Relaxed structures from a DFT study of Ir(EtCp)(cod) adsorbed on Ir(111)

They can include metastable forms and reference structures, such as a clean host or a free molecule. Learned potentials proposed many of the starting structures, and made any amorphous part.

A slab (C15H21Ir151), relaxed in rev-vdW-DF2 with the first 100 atoms held:
187
Lattice="13.643 0 0 -6.8215 11.8152 0 0 0 32.5" pbc="T T F"
Ir 1.364 0.788 6
Ir 4.093 0.788 6
Ir 6.821 0.788 6
Ir 9.55 0.788 6
Ir 12.279 0.788 6
Ir 0 3.151 6
Ir 2.729 3.151 6
Ir 5.457 3.151 6
Ir 8.186 3.151 6
Ir 10.914 3.151 6
Ir -1.364 5.514 6
Ir 1.364 5.514 6
Ir 4.093 5.514 6
Ir 6.822 5.514 6
Ir 9.55 5.514 6
Ir -2.729 7.877 6
Ir 0 7.877 6
Ir 2.729 7.877 6
Ir 5.457 7.877 6
Ir 8.186 7.877 6
Ir -4.093 10.24 6
Ir -1.364 10.24 6
Ir 1.364 10.24 6
Ir 4.093 10.24 6
Ir 6.822 10.24 6
Ir 0 0 8.228
Ir 2.729 0 8.228
Ir 5.457 0 8.228
Ir 8.186 0 8.228
Ir 10.914 0 8.228
Ir -1.364 2.363 8.228
Ir 1.364 2.363 8.228
Ir 4.093 2.363 8.228
Ir 6.822 2.363 8.228
Ir 9.55 2.363 8.228
Ir -2.729 4.726 8.228
Ir 0 4.726 8.228
Ir 2.729 4.726 8.228
Ir 5.457 4.726 8.228
Ir 8.186 4.726 8.228
Ir -4.093 7.089 8.228
Ir -1.364 7.089 8.228
Ir 1.364 7.089 8.228
Ir 4.093 7.089 8.228
Ir 6.821 7.089 8.228
Ir -5.457 9.452 8.228
Ir -2.729 9.452 8.228
Ir 0 9.452 8.228
Ir 2.729 9.452 8.228
Ir 5.457 9.452 8.228
Ir 0 1.575 10.456
Ir 2.729 1.575 10.456
Ir 5.457 1.575 10.456
Ir 8.186 1.575 10.456
Ir 10.914 1.575 10.456
Ir -1.364 3.938 10.456
Ir 1.364 3.938 10.456
Ir 4.093 3.938 10.456
Ir 6.822 3.938 10.456
Ir 9.55 3.938 10.456
Ir -2.729 6.301 10.456
Ir 0 6.301 10.456
Ir 2.729 6.301 10.456
Ir 5.457 6.301 10.456
Ir 8.186 6.301 10.456
Ir -4.093 8.665 10.456
Ir -1.364 8.665 10.456
Ir 1.364 8.665 10.456
Ir 4.093 8.665 10.456
Ir 6.821 8.665 10.456
Ir -5.457 11.027 10.456
Ir -2.729 11.027 10.456
Ir 0 11.027 10.456
Ir 2.729 11.027 10.456
Ir 5.457 11.027 10.456
Ir 1.364 0.788 12.684
Ir 4.093 0.788 12.684
Ir 6.821 0.788 12.684
Ir 9.55 0.788 12.684
Ir 12.279 0.788 12.684
Ir 0 3.151 12.684
Ir 2.729 3.151 12.684
Ir 5.457 3.151 12.684
Ir 8.186 3.151 12.684
Ir 10.914 3.151 12.684
Ir -1.364 5.514 12.684
Ir 1.364 5.514 12.684
Ir 4.093 5.514 12.684
Ir 6.822 5.514 12.684
Ir 9.55 5.514 12.684
Ir -2.729 7.877 12.684
Ir 0 7.877 12.684
Ir 2.729 7.877 12.684
Ir 5.457 7.877 12.684
Ir 8.186 7.877 12.684
Ir -4.093 10.24 12.684
Ir -1.364 10.24 12.684
Ir 1.364 10.24 12.684
Ir 4.093 10.24 12.684
Ir 6.822 10.24 12.684
Ir -1.362 2.36 14.902
Ir 1.367 2.361 14.902
Ir 4.095 2.362 14.906
Ir 6.824 2.361 14.905
Ir 9.552 2.361 14.906
Ir -2.726 4.725 14.903
Ir 0.003 4.726 14.902
Ir 2.731 4.729 14.909
Ir 5.458 4.723 14.903
Ir 8.189 4.725 14.903
Ir -4.09 7.089 14.901
Ir -1.362 7.088 14.904
Ir 1.37 7.086 14.918
Ir 4.094 7.088 14.907
Ir 6.826 7.089 14.898
Ir -5.453 9.453 14.902
Ir -2.726 9.451 14.903
Ir 0.002 9.45 14.901
Ir 2.732 9.451 14.905
Ir 5.462 9.452 14.902
Ir -6.819 11.814 14.903
Ir -4.091 11.813 14.903
Ir -1.362 11.814 14.903
Ir 1.366 11.814 14.904
Ir 4.095 11.814 14.905
Ir 0.001 1.573 17.09
Ir 2.728 1.572 17.09
Ir 5.46 1.572 17.091
Ir 8.187 1.575 17.09
Ir 10.915 1.574 17.089
Ir -1.368 3.934 17.086
Ir 1.357 3.927 17.084
Ir 4.095 3.931 17.094
Ir 6.826 3.936 17.09
Ir 9.551 3.938 17.09
Ir -2.732 6.299 17.086
Ir -0.008 6.299 17.092
Ir 2.733 6.304 17.121
Ir 5.476 6.301 17.075
Ir 8.189 6.302 17.089
Ir -4.092 8.664 17.089
Ir -1.365 8.668 17.089
Ir 1.36 8.675 17.089
Ir 4.097 8.675 17.086
Ir 6.825 8.663 17.087
Ir -5.456 11.026 17.089
Ir -2.728 11.027 17.09
Ir 0.001 11.027 17.09
Ir 2.729 11.029 17.09
Ir 5.46 11.03 17.089
H 2.587 6.321 19.198
H 3.565 4.094 19.473
H -0.194 6.218 19.467
H 3.903 8.256 19.544
H 0.686 3.705 19.869
H 6.099 4.816 19.978
C 3.406 6.204 19.989
H 5.263 7.309 20.124
C 3.936 4.877 20.169
C 4.186 7.476 20.284
H -1.022 8.41 20.257
H -1.624 5.994 20.456
C -0.565 6.309 20.517
C 5.314 4.597 20.731
H 5.377 3.515 20.93
C 0.759 4.082 20.891
C -0.467 7.765 20.955
H 0.582 8.098 20.967
C 0.189 5.327 21.356
Ir 2.464 5.282 21.634
C 3.883 7.986 21.701
H 3.04 8.695 21.654
H 6.056 6.335 21.828
H 1.791 2.397 21.989
C 1.333 3.382 22.012
C 5.549 5.38 22.034
H -0.89 7.918 21.96
H 4.743 8.553 22.105
C 3.49 6.859 22.636
H 6.229 4.812 22.687
C 0.48 5.413 22.75
C 4.24 5.641 22.779
C 1.186 4.227 23.154
H 0.226 6.247 23.4
H 2.927 7.19 23.517
H 4.163 5.141 23.75
H 1.528 4.005 24.162

A slab (C15H21Ir151), relaxed in rev-vdW-DF2 with the first 100 atoms held:
187
Lattice="13.643 0 0 -6.8215 11.8152 0 0 0 32.5" pbc="T T F"
Ir 1.364 0.788 6
Ir 4.093 0.788 6
Ir 6.821 0.788 6
Ir 9.55 0.788 6
Ir 12.279 0.788 6
Ir 0 3.151 6
Ir 2.729 3.151 6
Ir 5.457 3.151 6
Ir 8.186 3.151 6
Ir 10.914 3.151 6
Ir -1.364 5.514 6
Ir 1.364 5.514 6
Ir 4.093 5.514 6
Ir 6.822 5.514 6
Ir 9.55 5.514 6
Ir -2.729 7.877 6
Ir 0 7.877 6
Ir 2.729 7.877 6
Ir 5.457 7.877 6
Ir 8.186 7.877 6
Ir -4.093 10.24 6
Ir -1.364 10.24 6
Ir 1.364 10.24 6
Ir 4.093 10.24 6
Ir 6.822 10.24 6
Ir 0 0 8.228
Ir 2.729 0 8.228
Ir 5.457 0 8.228
Ir 8.186 0 8.228
Ir 10.914 0 8.228
Ir -1.364 2.363 8.228
Ir 1.364 2.363 8.228
Ir 4.093 2.363 8.228
Ir 6.822 2.363 8.228
Ir 9.55 2.363 8.228
Ir -2.729 4.726 8.228
Ir 0 4.726 8.228
Ir 2.729 4.726 8.228
Ir 5.457 4.726 8.228
Ir 8.186 4.726 8.228
Ir -4.093 7.089 8.228
Ir -1.364 7.089 8.228
Ir 1.364 7.089 8.228
Ir 4.093 7.089 8.228
Ir 6.821 7.089 8.228
Ir -5.457 9.452 8.228
Ir -2.729 9.452 8.228
Ir 0 9.452 8.228
Ir 2.729 9.452 8.228
Ir 5.457 9.452 8.228
Ir 0 1.575 10.456
Ir 2.729 1.575 10.456
Ir 5.457 1.575 10.456
Ir 8.186 1.575 10.456
Ir 10.914 1.575 10.456
Ir -1.364 3.938 10.456
Ir 1.364 3.938 10.456
Ir 4.093 3.938 10.456
Ir 6.822 3.938 10.456
Ir 9.55 3.938 10.456
Ir -2.729 6.301 10.456
Ir 0 6.301 10.456
Ir 2.729 6.301 10.456
Ir 5.457 6.301 10.456
Ir 8.186 6.301 10.456
Ir -4.093 8.665 10.456
Ir -1.364 8.665 10.456
Ir 1.364 8.665 10.456
Ir 4.093 8.665 10.456
Ir 6.821 8.665 10.456
Ir -5.457 11.027 10.456
Ir -2.729 11.027 10.456
Ir 0 11.027 10.456
Ir 2.729 11.027 10.456
Ir 5.457 11.027 10.456
Ir 1.364 0.788 12.684
Ir 4.093 0.788 12.684
Ir 6.821 0.788 12.684
Ir 9.55 0.788 12.684
Ir 12.279 0.788 12.684
Ir 0 3.151 12.684
Ir 2.729 3.151 12.684
Ir 5.457 3.151 12.684
Ir 8.186 3.151 12.684
Ir 10.914 3.151 12.684
Ir -1.364 5.514 12.684
Ir 1.364 5.514 12.684
Ir 4.093 5.514 12.684
Ir 6.822 5.514 12.684
Ir 9.55 5.514 12.684
Ir -2.729 7.877 12.684
Ir 0 7.877 12.684
Ir 2.729 7.877 12.684
Ir 5.457 7.877 12.684
Ir 8.186 7.877 12.684
Ir -4.093 10.24 12.684
Ir -1.364 10.24 12.684
Ir 1.364 10.24 12.684
Ir 4.093 10.24 12.684
Ir 6.822 10.24 12.684
Ir 0.004 0.001 14.902
Ir -1.362 2.361 14.903
Ir 1.367 2.361 14.902
Ir 4.095 2.361 14.902
Ir 6.824 2.361 14.904
Ir 9.552 2.361 14.904
Ir -2.726 4.725 14.904
Ir 0.003 4.723 14.901
Ir 2.729 4.727 14.904
Ir 5.46 4.723 14.902
Ir 8.188 4.725 14.905
Ir -4.09 7.088 14.904
Ir -1.36 7.09 14.9
Ir 1.364 7.096 14.918
Ir 4.093 7.089 14.902
Ir 6.825 7.088 14.902
Ir 0.01 9.446 14.923
Ir 2.722 9.441 14.922
Ir -5.454 9.452 14.902
Ir -2.725 9.453 14.902
Ir 5.461 9.454 14.899
Ir -4.09 11.814 14.904
Ir -1.364 11.813 14.902
Ir 1.367 11.809 14.902
Ir 4.095 11.811 14.904
Ir 0.002 1.575 17.088
Ir 2.729 1.575 17.089
Ir 5.458 1.576 17.09
Ir 8.186 1.577 17.091
Ir 10.918 1.578 17.091
Ir -1.365 3.935 17.09
Ir 1.365 3.935 17.09
Ir 4.096 3.934 17.088
Ir 6.823 3.938 17.09
Ir 9.551 3.938 17.088
Ir -2.729 6.301 17.09
Ir -0.018 6.284 17.08
Ir 2.742 6.286 17.079
Ir 5.464 6.3 17.089
Ir 8.187 6.3 17.089
Ir -4.093 8.665 17.089
Ir -1.382 8.659 17.084
Ir 4.119 8.666 17.077
Ir 6.827 8.665 17.09
Ir -5.456 11.028 17.088
Ir -2.728 11.028 17.09
Ir -0.007 11.043 17.084
Ir 5.463 11.028 17.089
Ir 2.737 11.05 17.082
Ir 1.369 8.663 17.188
C 1.432 8.602 19.454
H 0.343 8.726 19.567
H 1.61 6.365 19.834
H 5.159 6.612 19.793
H 2.177 10.725 19.844
C 2.067 7.351 19.917
H 3.471 4.794 19.982
C 2.346 9.652 19.954
C 3.398 7.611 20.352
C 3.565 9.039 20.363
H 4.479 9.561 20.64
C 4.462 6.61 20.663
C 3.962 5.186 20.887
H 4.804 4.517 21.113
H 5.058 6.966 21.52
H 3.243 5.127 21.718
Ir 1.859 8.566 21.799
H 0.341 10.73 22.243
H 0.553 6.291 22.483
H 2.678 10.961 22.763
H -1.292 7.759 22.908
C 0.756 9.99 22.939
C 0.761 7.223 23.024
C 2.149 10.124 23.235
H 2.793 6.563 23.345
C 2.085 7.371 23.558
C -0.467 7.877 23.628
H -1.21 9.91 23.805
C -0.253 9.378 23.906
H 3.896 9.65 24.345
H -0.782 7.345 24.546
C 2.806 9.61 24.497
C 2.391 8.162 24.824
H 0.078 9.544 24.943
H 2.587 10.282 25.348
H 3.204 7.664 25.373
H 1.517 8.147 25.492

A slab (C15H21Ir151), relaxed in rev-vdW-DF2 with the first 100 atoms held:
187
Lattice="13.643 0 0 -6.8215 11.8152 0 0 0 32.5" pbc="T T F"
Ir 1.364 0.788 6
Ir 4.093 0.788 6
Ir 6.821 0.788 6
Ir 9.55 0.788 6
Ir 12.279 0.788 6
Ir 0 3.151 6
Ir 2.729 3.151 6
Ir 5.457 3.151 6
Ir 8.186 3.151 6
Ir 10.914 3.151 6
Ir -1.364 5.514 6
Ir 1.364 5.514 6
Ir 4.093 5.514 6
Ir 6.822 5.514 6
Ir 9.55 5.514 6
Ir -2.729 7.877 6
Ir 0 7.877 6
Ir 2.729 7.877 6
Ir 5.457 7.877 6
Ir 8.186 7.877 6
Ir -4.093 10.24 6
Ir -1.364 10.24 6
Ir 1.364 10.24 6
Ir 4.093 10.24 6
Ir 6.822 10.24 6
Ir 0 0 8.228
Ir 2.729 0 8.228
Ir 5.457 0 8.228
Ir 8.186 0 8.228
Ir 10.914 0 8.228
Ir -1.364 2.363 8.228
Ir 1.364 2.363 8.228
Ir 4.093 2.363 8.228
Ir 6.822 2.363 8.228
Ir 9.55 2.363 8.228
Ir -2.729 4.726 8.228
Ir 0 4.726 8.228
Ir 2.729 4.726 8.228
Ir 5.457 4.726 8.228
Ir 8.186 4.726 8.228
Ir -4.093 7.089 8.228
Ir -1.364 7.089 8.228
Ir 1.364 7.089 8.228
Ir 4.093 7.089 8.228
Ir 6.821 7.089 8.228
Ir -5.457 9.452 8.228
Ir -2.729 9.452 8.228
Ir 0 9.452 8.228
Ir 2.729 9.452 8.228
Ir 5.457 9.452 8.228
Ir 0 1.575 10.456
Ir 2.729 1.575 10.456
Ir 5.457 1.575 10.456
Ir 8.186 1.575 10.456
Ir 10.914 1.575 10.456
Ir -1.364 3.938 10.456
Ir 1.364 3.938 10.456
Ir 4.093 3.938 10.456
Ir 6.822 3.938 10.456
Ir 9.55 3.938 10.456
Ir -2.729 6.301 10.456
Ir 0 6.301 10.456
Ir 2.729 6.301 10.456
Ir 5.457 6.301 10.456
Ir 8.186 6.301 10.456
Ir -4.093 8.665 10.456
Ir -1.364 8.665 10.456
Ir 1.364 8.665 10.456
Ir 4.093 8.665 10.456
Ir 6.821 8.665 10.456
Ir -5.457 11.027 10.456
Ir -2.729 11.027 10.456
Ir 0 11.027 10.456
Ir 2.729 11.027 10.456
Ir 5.457 11.027 10.456
Ir 1.364 0.788 12.684
Ir 4.093 0.788 12.684
Ir 6.821 0.788 12.684
Ir 9.55 0.788 12.684
Ir 12.279 0.788 12.684
Ir 0 3.151 12.684
Ir 2.729 3.151 12.684
Ir 5.457 3.151 12.684
Ir 8.186 3.151 12.684
Ir 10.914 3.151 12.684
Ir -1.364 5.514 12.684
Ir 1.364 5.514 12.684
Ir 4.093 5.514 12.684
Ir 6.822 5.514 12.684
Ir 9.55 5.514 12.684
Ir -2.729 7.877 12.684
Ir 0 7.877 12.684
Ir 2.729 7.877 12.684
Ir 5.457 7.877 12.684
Ir 8.186 7.877 12.684
Ir -4.093 10.24 12.684
Ir -1.364 10.24 12.684
Ir 1.364 10.24 12.684
Ir 4.093 10.24 12.684
Ir 6.822 10.24 12.684
Ir -1.362 2.361 14.902
Ir 1.368 2.363 14.903
Ir 4.094 2.361 14.902
Ir 6.825 2.362 14.903
Ir 9.553 2.362 14.905
Ir -2.727 4.725 14.902
Ir 0.005 4.725 14.901
Ir 2.734 4.733 14.919
Ir 5.458 4.727 14.901
Ir 8.188 4.725 14.904
Ir -4.091 7.089 14.902
Ir -1.364 7.091 14.899
Ir 1.375 7.079 14.922
Ir 4.087 7.083 14.922
Ir 6.822 7.09 14.903
Ir 0.003 9.448 14.905
Ir 2.732 9.446 14.901
Ir -5.455 9.451 14.904
Ir -2.728 9.452 14.901
Ir 5.461 9.45 14.902
Ir -6.819 11.813 14.902
Ir -4.092 11.813 14.902
Ir -1.362 11.813 14.902
Ir 1.367 11.813 14.904
Ir 4.095 11.813 14.904
Ir -0.001 1.571 17.089
Ir 2.732 1.572 17.089
Ir 5.458 1.573 17.089
Ir 8.188 1.575 17.089
Ir 10.915 1.575 17.089
Ir -1.368 3.937 17.09
Ir 1.353 3.922 17.079
Ir 4.112 3.923 17.08
Ir 6.825 3.937 17.089
Ir 9.552 3.937 17.089
Ir -2.732 6.302 17.091
Ir -0.024 6.301 17.077
Ir 5.478 6.296 17.084
Ir 8.188 6.302 17.088
Ir -4.091 8.665 17.088
Ir -1.368 8.665 17.088
Ir 1.358 8.688 17.079
Ir 4.104 8.682 17.085
Ir 6.824 8.664 17.09
Ir -5.456 11.027 17.089
Ir -2.729 11.027 17.088
Ir -0.001 11.03 17.09
Ir 2.731 11.029 17.091
Ir 5.459 11.029 17.09
Ir 2.725 6.299 17.185
C 2.672 6.268 19.453
H 3.756 6.436 19.558
H -1.018 4.22 19.847
H 1.85 8.373 19.793
H 0.7 2.423 19.943
H 2.567 4.032 19.871
C 2.084 5.006 19.948
C 1.718 7.298 19.923
C 0.522 6.654 20.344
C 0.741 5.234 20.37
H -0.411 7.15 20.605
C -0.296 4.207 20.695
C 0.226 2.785 20.87
H -0.602 2.1 21.099
H -0.872 4.537 21.577
H 0.966 2.711 21.681
Ir 2.266 6.282 21.787
H 3.414 8.705 22.016
H 3.932 4.306 22.583
H 5.36 7.482 22.648
C 3.279 7.888 22.736
H 1.217 8.47 22.978
C 3.482 5.15 23.122
H 1.618 4.062 23.189
C 1.98 7.762 23.321
C 4.561 7.43 23.404
C 2.102 5 23.482
H 5.457 5.517 23.897
C 4.464 5.987 23.938
H 4.851 8.133 24.208
H 0.351 5.543 24.552
C 1.439 5.683 24.658
C 1.752 7.19 24.713
H 4.168 5.98 24.999
H 0.916 7.721 25.192
H 2.636 7.382 25.339
H 1.724 5.186 25.605

A slab (C15H21Ir151), relaxed in rev-vdW-DF2 with the first 100 atoms held:
187
Lattice="13.643 0 0 -6.8215 11.8152 0 0 0 32.5" pbc="T T F"
Ir 1.364 0.788 6
Ir 4.093 0.788 6
Ir 6.821 0.788 6
Ir 9.55 0.788 6
Ir 12.279 0.788 6
Ir 0 3.151 6
Ir 2.729 3.151 6
Ir 5.457 3.151 6
Ir 8.186 3.151 6
Ir 10.914 3.151 6
Ir -1.364 5.514 6
Ir 1.364 5.514 6
Ir 4.093 5.514 6
Ir 6.822 5.514 6
Ir 9.55 5.514 6
Ir -2.729 7.877 6
Ir 0 7.877 6
Ir 2.729 7.877 6
Ir 5.457 7.877 6
Ir 8.186 7.877 6
Ir -4.093 10.24 6
Ir -1.364 10.24 6
Ir 1.364 10.24 6
Ir 4.093 10.24 6
Ir 6.822 10.24 6
Ir 0 0 8.228
Ir 2.729 0 8.228
Ir 5.457 0 8.228
Ir 8.186 0 8.228
Ir 10.914 0 8.228
Ir -1.364 2.363 8.228
Ir 1.364 2.363 8.228
Ir 4.093 2.363 8.228
Ir 6.822 2.363 8.228
Ir 9.55 2.363 8.228
Ir -2.729 4.726 8.228
Ir 0 4.726 8.228
Ir 2.729 4.726 8.228
Ir 5.457 4.726 8.228
Ir 8.186 4.726 8.228
Ir -4.093 7.089 8.228
Ir -1.364 7.089 8.228
Ir 1.364 7.089 8.228
Ir 4.093 7.089 8.228
Ir 6.821 7.089 8.228
Ir -5.457 9.452 8.228
Ir -2.729 9.452 8.228
Ir 0 9.452 8.228
Ir 2.729 9.452 8.228
Ir 5.457 9.452 8.228
Ir 0 1.575 10.456
Ir 2.729 1.575 10.456
Ir 5.457 1.575 10.456
Ir 8.186 1.575 10.456
Ir 10.914 1.575 10.456
Ir -1.364 3.938 10.456
Ir 1.364 3.938 10.456
Ir 4.093 3.938 10.456
Ir 6.822 3.938 10.456
Ir 9.55 3.938 10.456
Ir -2.729 6.301 10.456
Ir 0 6.301 10.456
Ir 2.729 6.301 10.456
Ir 5.457 6.301 10.456
Ir 8.186 6.301 10.456
Ir -4.093 8.665 10.456
Ir -1.364 8.665 10.456
Ir 1.364 8.665 10.456
Ir 4.093 8.665 10.456
Ir 6.821 8.665 10.456
Ir -5.457 11.027 10.456
Ir -2.729 11.027 10.456
Ir 0 11.027 10.456
Ir 2.729 11.027 10.456
Ir 5.457 11.027 10.456
Ir 1.364 0.788 12.684
Ir 4.093 0.788 12.684
Ir 6.821 0.788 12.684
Ir 9.55 0.788 12.684
Ir 12.279 0.788 12.684
Ir 0 3.151 12.684
Ir 2.729 3.151 12.684
Ir 5.457 3.151 12.684
Ir 8.186 3.151 12.684
Ir 10.914 3.151 12.684
Ir -1.364 5.514 12.684
Ir 1.364 5.514 12.684
Ir 4.093 5.514 12.684
Ir 6.822 5.514 12.684
Ir 9.55 5.514 12.684
Ir -2.729 7.877 12.684
Ir 0 7.877 12.684
Ir 2.729 7.877 12.684
Ir 5.457 7.877 12.684
Ir 8.186 7.877 12.684
Ir -4.093 10.24 12.684
Ir -1.364 10.24 12.684
Ir 1.364 10.24 12.684
Ir 4.093 10.24 12.684
Ir 6.822 10.24 12.684
Ir 0 0.001 14.904
Ir 5.46 -0.001 14.906
Ir 8.188 -0.001 14.904
Ir -1.365 2.371 14.92
Ir 1.364 2.363 14.902
Ir 4.096 2.362 14.903
Ir 6.825 2.362 14.904
Ir 9.555 2.364 14.901
Ir -2.719 4.72 14.922
Ir -0.007 4.716 14.919
Ir 2.733 4.728 14.899
Ir 5.46 4.726 14.901
Ir 8.19 4.727 14.903
Ir -4.093 7.087 14.901
Ir -1.362 7.083 14.901
Ir 1.366 7.085 14.905
Ir 4.098 7.09 14.901
Ir 6.824 7.088 14.904
Ir -5.455 9.45 14.902
Ir -2.726 9.45 14.903
Ir 0.002 9.45 14.904
Ir 2.731 9.451 14.903
Ir 5.46 9.451 14.903
Ir -4.09 11.813 14.902
Ir 4.096 11.813 14.902
Ir 0.011 1.559 17.079
Ir 2.735 1.573 17.089
Ir 5.459 1.575 17.09
Ir 8.185 1.575 17.09
Ir 10.899 1.56 17.083
Ir 1.39 3.942 17.074
Ir 4.099 3.94 17.09
Ir 6.821 3.939 17.089
Ir 9.533 3.934 17.084
Ir -2.739 6.318 17.081
Ir 0.009 6.325 17.081
Ir 2.736 6.303 17.088
Ir 5.458 6.302 17.089
Ir 8.186 6.303 17.089
Ir -4.093 8.665 17.089
Ir -1.365 8.668 17.09
Ir 1.368 8.669 17.091
Ir 4.095 8.665 17.088
Ir 6.822 8.664 17.088
Ir -5.456 11.024 17.089
Ir -2.727 11.027 17.089
Ir 0.001 11.027 17.089
Ir 2.728 11.026 17.09
Ir 5.458 11.025 17.09
Ir -1.361 3.939 17.189
C -1.276 3.933 19.467
H 2.314 1.859 19.613
H 11.275 3.948 19.6
H -0.754 6.133 19.793
H -0.832 1.736 19.894
C -0.497 2.773 19.946
C -0.461 5.088 19.901
C 0.827 3.185 20.29
C 0.838 4.621 20.256
H 1.695 5.251 20.482
C 1.978 2.283 20.589
H 3.593 3.741 20.632
H 1.618 1.413 21.165
C 3.16 2.958 21.274
H 3.955 2.226 21.474
Ir -0.735 3.994 21.795
H 2.861 3.417 22.229
H -2.276 6.114 22.401
H 11.712 1.675 22.513
H 0.086 6.389 22.753
C -1.793 5.365 23.041
C 11.937 2.597 23.064
H 9.868 3.075 23.113
H 0.357 1.978 23.212
C -0.386 5.527 23.241
C -0.351 2.764 23.502
C 10.74 3.203 23.773
H 9.956 5.208 24.048
C -2.71 4.704 24.066
H 1.449 5.082 24.212
C 0.374 5.004 24.441
H 10.511 2.645 24.7
C 0.029 3.536 24.76
H -2.308 4.859 25.079
H 0.895 3.051 25.234
H 0.198 5.65 25.322
H -0.791 3.478 25.491
